Relaxed structures: Pnma Sb2Se3(100) on F-43m BeSe(100)

3 cells of Sb2Se3(100) on 10 of BeSe(100), with [001] along [02-1]; the film is strained by −0.9% and −3.7% in the plane and +2.6% along its normal. The learned potential PET-MAD placed the film on the substrate, for up to three pairs of terminations. DFT then relaxed up to 6 Å on each side of the interface, with the rest of the substrate held and the rest of the film rigid, and the same atoms of each slab alone.

The strained slab of Pnma Sb2Se3(100) alone (48 Sb and 72 Se atoms), relaxed in r2SCAN+rVV10:
120
Lattice="-3.6455 10.9365 0 -10.9365 -3.6455 0 0 0 38.4" pbc="T T F"
Se -11.21 1.893 7.302
Se -7.565 3.108 7.301
Se -3.919 4.323 7.302
Se -10.366 5.433 8.127
Se -6.72 6.649 8.127
Se -3.074 7.864 8.127
Sb -8.85 0.883 8.205
Sb -5.204 2.099 8.206
Sb -1.558 3.314 8.206
Se -10.011 -1.703 9.398
Se -6.364 -0.489 9.399
Se -2.72 0.727 9.399
Sb -11.787 3.621 9.402
Sb -8.141 4.835 9.4
Sb -4.495 6.05 9.401
Sb -11.141 7.76 10.389
Sb -7.495 8.974 10.39
Sb -3.85 10.189 10.39
Se -9.155 1.807 10.584
Se -5.511 3.022 10.584
Se -1.865 4.238 10.584
Se -12.482 5.71 11.501
Se -8.837 6.925 11.502
Se -5.191 8.14 11.502
Sb -10.369 -0.63 11.73
Sb -6.723 0.584 11.731
Sb -3.078 1.8 11.731
Se -7.957 -1.791 12.585
Se -4.31 -0.576 12.586
Se -0.666 0.639 12.586
Se -11.596 3.075 13.509
Se -7.951 4.29 13.509
Se -4.305 5.506 13.509
Sb -10.365 5.409 14.33
Sb -6.719 6.624 14.33
Sb -3.074 7.84 14.33
Se -8.848 0.881 14.506
Se -5.202 2.096 14.506
Se -1.557 3.311 14.506
Se -12.787 6.654 15.481
Se -9.141 7.869 15.481
Se -5.496 9.084 15.481
Sb -11.116 1.609 15.709
Sb -7.471 2.824 15.709
Sb -3.825 4.039 15.709
Sb -8.062 -1.49 16.487
Sb -4.416 -0.275 16.487
Sb -0.771 0.94 16.487
Se -10.027 4.391 16.712
Se -6.381 5.606 16.712
Se -2.736 6.821 16.712
Se -10.328 -0.768 17.694
Se -6.683 0.447 17.694
Se -3.037 1.662 17.694
Sb -12.461 5.641 17.87
Sb -8.815 6.857 17.87
Sb -5.17 8.072 17.87
Se -11.226 7.975 18.686
Se -7.581 9.191 18.686
Se -3.935 10.406 18.686
Se -11.231 1.9 19.661
Se -7.586 3.115 19.661
Se -3.94 4.33 19.661
Sb -8.818 0.781 20.486
Sb -5.173 1.996 20.486
Sb -1.527 3.212 20.486
Se -10.327 5.311 20.662
Se -6.682 6.526 20.662
Se -3.036 7.741 20.662
Se -10.027 -1.683 21.634
Se -6.381 -0.468 21.634
Se -2.736 0.747 21.634
Sb -11.708 3.364 21.86
Sb -8.063 4.579 21.86
Sb -4.417 5.794 21.86
Sb -11.116 7.676 22.642
Sb -7.47 8.891 22.642
Sb -3.825 10.107 22.642
Se -9.141 1.798 22.871
Se -5.496 3.014 22.871
Se -1.85 4.229 22.871
Se -12.494 5.74 23.849
Se -8.849 6.955 23.849
Se -5.203 8.171 23.849
Sb -10.355 -0.67 24.02
Sb -6.709 0.545 24.02
Sb -3.064 1.76 24.02
Se -7.949 -1.788 24.841
Se -4.303 -0.573 24.841
Se -0.658 0.642 24.841
Se -11.596 3.075 25.819
Se -7.951 4.29 25.819
Se -4.305 5.506 25.819
Sb -10.36 5.442 26.68
Sb -6.714 6.657 26.68
Sb -3.068 7.872 26.68
Se -8.825 0.831 26.89
Se -5.179 2.046 26.89
Se -1.534 3.261 26.89
Se -12.791 6.671 27.816
Se -9.146 7.886 27.816
Se -5.5 9.101 27.816
Sb -11.13 1.666 28.014
Sb -7.484 2.882 28.014
Sb -3.839 4.097 28.014
Sb -8.127 -1.273 29.027
Sb -4.482 -0.058 29.027
Sb -0.836 1.158 29.027
Se -9.993 4.35 29.003
Se -6.347 5.566 29.003
Se -2.702 6.781 29.003
Sb -12.484 5.719 30.194
Sb -8.838 6.934 30.194
Sb -5.193 8.149 30.194
Se -10.36 -0.647 30.287
Se -6.715 0.569 30.287
Se -3.069 1.784 30.287
Se -11.199 7.951 31.124
Se -7.554 9.166 31.124
Se -3.908 10.381 31.124

The interface (70 Be, 48 Sb and 142 Se atoms), relaxed in r2SCAN+rVV10:
260
Lattice="-3.6455 10.9365 0 -10.9365 -3.6455 0 0 0 60.48" pbc="T T F"
Se -5.472 -0.001 7.925
Se -9.117 3.645 7.925
Se -1.826 3.645 7.925
Se -12.763 7.29 7.925
Se -5.472 7.29 7.925
Be -11.416 -0.001 9.475
Be -6.823 -0.001 9.473
Be -4.125 -0.001 9.475
Be -10.468 3.644 9.473
Be -7.77 3.645 9.475
Be -3.177 3.644 9.473
Be -14.114 7.29 9.473
Be -11.416 7.29 9.475
Be -6.823 7.29 9.473
Be -4.125 7.29 9.475
Se -10.936 -1.824 10.63
Se -7.295 -1.823 10.631
Se -10.94 1.822 10.631
Se -7.291 1.821 10.63
Se -3.649 1.822 10.631
Se -10.936 5.466 10.63
Se -7.295 5.468 10.631
Se -3.645 5.466 10.63
Se -7.291 9.112 10.63
Se -3.649 9.113 10.631
Be -9.116 -1.798 11.931
Be -12.761 1.847 11.931
Be -9.115 1.795 11.926
Be -5.47 1.847 11.931
Be -1.824 1.795 11.926
Be -12.761 5.441 11.926
Be -5.47 5.441 11.926
Be -9.116 5.493 11.931
Be -9.115 9.086 11.926
Be -5.47 9.138 11.931
Se -9.113 0 13.221
Se -5.468 -0.004 13.198
Se -1.822 0 13.221
Se -12.758 3.645 13.221
Se -9.113 3.642 13.198
Se -5.468 3.645 13.221
Se -1.822 3.642 13.198
Se -12.758 7.287 13.198
Se -9.113 7.291 13.221
Se -5.468 7.287 13.198
Be -10.937 0 14.488
Be -7.291 0 14.488
Be -3.646 0 14.488
Be 0 0 14.488
Be -10.937 3.646 14.488
Be -7.291 3.646 14.488
Be -3.646 3.646 14.488
Be -10.937 7.291 14.488
Be -7.291 7.291 14.488
Be -3.646 7.291 14.488
Se -10.937 -1.823 15.777
Se -7.291 -1.823 15.777
Se -10.937 1.823 15.777
Se -7.291 1.823 15.777
Se -3.646 1.823 15.777
Se -10.937 5.468 15.777
Se -7.291 5.468 15.777
Se -3.646 5.468 15.777
Se -7.291 9.114 15.777
Se -3.646 9.114 15.777
Be -9.114 -1.823 17.066
Be -5.468 -1.823 17.066
Be -9.114 1.823 17.066
Be -5.468 1.823 17.066
Be -1.823 1.823 17.066
Be -12.759 5.468 17.066
Be -9.114 5.468 17.066
Be -5.468 5.468 17.066
Be -1.823 5.468 17.066
Be -5.468 9.114 17.066
Se -9.114 0 18.355
Se -5.468 0 18.355
Se -1.823 0 18.355
Se -12.759 3.646 18.355
Se -9.114 3.645 18.355
Se -5.468 3.646 18.355
Se -1.823 3.646 18.355
Se -12.759 7.291 18.355
Se -9.114 7.291 18.355
Se -5.468 7.291 18.355
Be -10.937 0 19.644
Be -7.291 0 19.644
Be -3.646 0 19.644
Be 0 0 19.644
Be -10.937 3.646 19.644
Be -7.291 3.646 19.644
Be -3.646 3.646 19.644
Be -10.937 7.291 19.644
Be -7.291 7.291 19.644
Be -3.646 7.291 19.644
Se -10.929 -1.825 20.934
Se -7.284 -1.824 20.917
Se -10.936 1.826 20.915
Se -7.293 1.824 20.924
Se -3.645 1.82 20.914
Se -10.934 5.466 20.938
Se -7.3 5.469 20.918
Se -3.65 5.469 20.938
Se -7.294 9.115 20.941
Se -3.646 9.114 20.919
Be -9.077 -1.823 22.206
Be -5.495 -1.826 22.224
Be -12.735 1.826 22.204
Be -9.133 1.84 22.199
Be -5.452 1.811 22.195
Be -1.841 1.815 22.198
Be -12.781 5.46 22.207
Be -9.092 5.471 22.222
Be -5.505 5.468 22.208
Be -5.445 9.117 22.212
Se -9.087 0.022 23.485
Se -5.469 0.004 23.521
Se -1.818 0.007 23.521
Se -12.763 3.641 23.521
Se -9.119 3.65 23.534
Se -5.492 3.624 23.486
Se -1.816 3.639 23.487
Se -12.746 7.281 23.507
Se -9.119 7.288 23.537
Se -5.483 7.296 23.506
Be -10.91 -0.422 24.623
Be -3.66 4.064 24.62
Be -10.918 -3.181 24.664
Be -3.645 -0.455 24.696
Be -7.286 0.472 24.705
Be -7.291 3.178 24.709
Be -10.95 4.104 24.708
Be -10.942 6.823 24.713
Be -3.667 6.802 24.659
Be -7.289 7.769 24.702
Se -10.813 -1.775 26.153
Se -3.723 5.408 26.151
Se -7.282 9.129 26.233
Se -7.294 1.822 26.253
Se -10.964 5.46 26.258
Se -0.843 -0.138 28.824
Se -2.025 3.541 28.785
Se -3.228 7.271 28.864
Se -4.341 0.744 29.597
Se -5.536 4.426 29.618
Sb -10.758 -1.392 29.684
Sb -11.923 2.291 29.661
Sb -13.128 5.948 29.714
Se -6.777 8.016 29.666
Se -9.376 1.097 30.834
Se -10.605 4.743 30.838
Se -8.123 -2.514 30.883
Sb -2.524 -0.665 30.9
Sb -3.726 2.973 30.874
Sb -4.952 6.623 30.95
Sb -7.87 3.623 31.843
Sb -6.672 -0.018 31.85
Sb -9.102 7.277 31.854
Se -1.928 5.602 32.031
Se -0.733 1.947 32.068
Se -3.132 9.285 32.094
Se -4.658 -1.374 32.989
Se -5.839 2.293 32.965
Se -7.07 5.91 32.991
Sb -9.205 -2.886 33.215
Sb -10.427 0.751 33.183
Sb -11.661 4.391 33.191
Se -9.273 3.158 34.027
Se -8.053 -0.455 34.053
Se -10.492 6.79 34.051
Se -1.98 -0.483 34.955
Se -3.195 3.163 34.955
Se -4.41 6.808 34.955
Sb -4.323 0.777 35.776
Sb -5.538 4.422 35.776
Sb -6.753 8.068 35.776
Se -10.726 -1.365 35.953
Se -11.941 2.281 35.953
Se -13.157 5.926 35.953
Se -5.556 -1.678 36.928
Se -6.772 1.968 36.928
Se -7.987 5.613 36.928
Sb -0.519 0.013 37.156
Sb -1.734 3.658 37.156
Sb -2.949 7.304 37.156
Sb -8.358 -0.571 37.933
Sb -9.573 3.074 37.933
Sb -10.788 6.72 37.933
Se -3.305 1.118 38.158
Se -4.52 4.763 38.158
Se -5.736 8.409 38.158
Se -9.08 -2.837 39.141
Se -10.295 0.809 39.141
Se -11.51 4.454 39.141
Sb -4.551 -1.331 39.316
Sb -5.766 2.315 39.316
Sb -6.981 5.96 39.316
Se -6.893 -0.073 40.132
Se -8.108 3.572 40.132
Se -9.323 7.218 40.132
Se -0.82 -0.07 41.107
Se -2.035 3.576 41.107
Se -3.25 7.221 41.107
Sb -10.629 -1.329 41.932
Sb -11.844 2.316 41.932
Sb -13.059 5.962 41.932
Se -4.222 0.806 42.108
Se -5.437 4.451 42.108
Se -6.652 8.097 42.108
Se -8.167 -2.529 43.081
Se -9.382 1.117 43.081
Se -10.598 4.762 43.081
Sb -2.278 -0.567 43.307
Sb -3.493 3.079 43.307
Sb -4.708 6.724 43.307
Sb -6.587 0.017 44.088
Sb -7.802 3.663 44.088
Sb -9.017 7.309 44.088
Se -0.7 1.964 44.317
Se -1.915 5.61 44.317
Se -3.13 9.255 44.317
Se -4.65 -1.364 45.295
Se -5.865 2.282 45.295
Se -7.08 5.927 45.295
Sb -9.175 -2.874 45.466
Sb -10.39 0.771 45.466
Sb -11.605 4.417 45.466
Se -8.052 -0.483 46.288
Se -9.267 3.162 46.288
Se -10.482 6.808 46.288
Se -1.98 -0.483 47.265
Se -3.195 3.163 47.265
Se -4.41 6.808 47.265
Sb -4.346 0.753 48.127
Sb -5.561 4.398 48.127
Sb -6.776 8.044 48.127
Se -10.673 -1.353 48.336
Se -11.888 2.292 48.336
Se -13.103 5.938 48.336
Se -5.573 -1.684 49.262
Se -6.788 1.961 49.262
Se -8.003 5.607 49.262
Sb -0.573 -0.011 49.461
Sb -1.788 3.635 49.461
Sb -3.003 7.28 49.461
Se -3.253 1.114 50.449
Se -4.468 4.76 50.449
Se -5.683 8.405 50.449
Sb -8.571 -0.649 50.474
Sb -9.786 2.996 50.474
Sb -11.002 6.642 50.474
Sb -4.627 -1.359 51.641
Sb -5.842 2.286 51.641
Sb -7.057 5.932 51.641
Se -9.197 -2.885 51.733
Se -10.412 0.761 51.733
Se -11.627 4.407 51.733
Se -6.856 -0.08 52.571
Se -8.072 3.565 52.571
Se -9.287 7.211 52.571
